Relaxed crystal structures

Ga2BiAs (I-42d), relaxed in r2SCAN+rVV10:
{"group": "I-42d", "cell": {"a": 5.99, "c": 11.866}, "sites": [["Ga", "8d", 0.2852, 0.25, 0.125], ["Bi", "4a", 0, 0, 0], ["As", "4b", 0, 0, 0.5]]}

Tl2BiAs (I-42d), relaxed in r2SCAN+rVV10:
{"group": "I-42d", "cell": {"a": 6.561, "c": 12.966}, "sites": [["Tl", "8d", 0.2811, 0.25, 0.125], ["Bi", "4a", 0, 0, 0], ["As", "4b", 0, 0, 0.5]]}
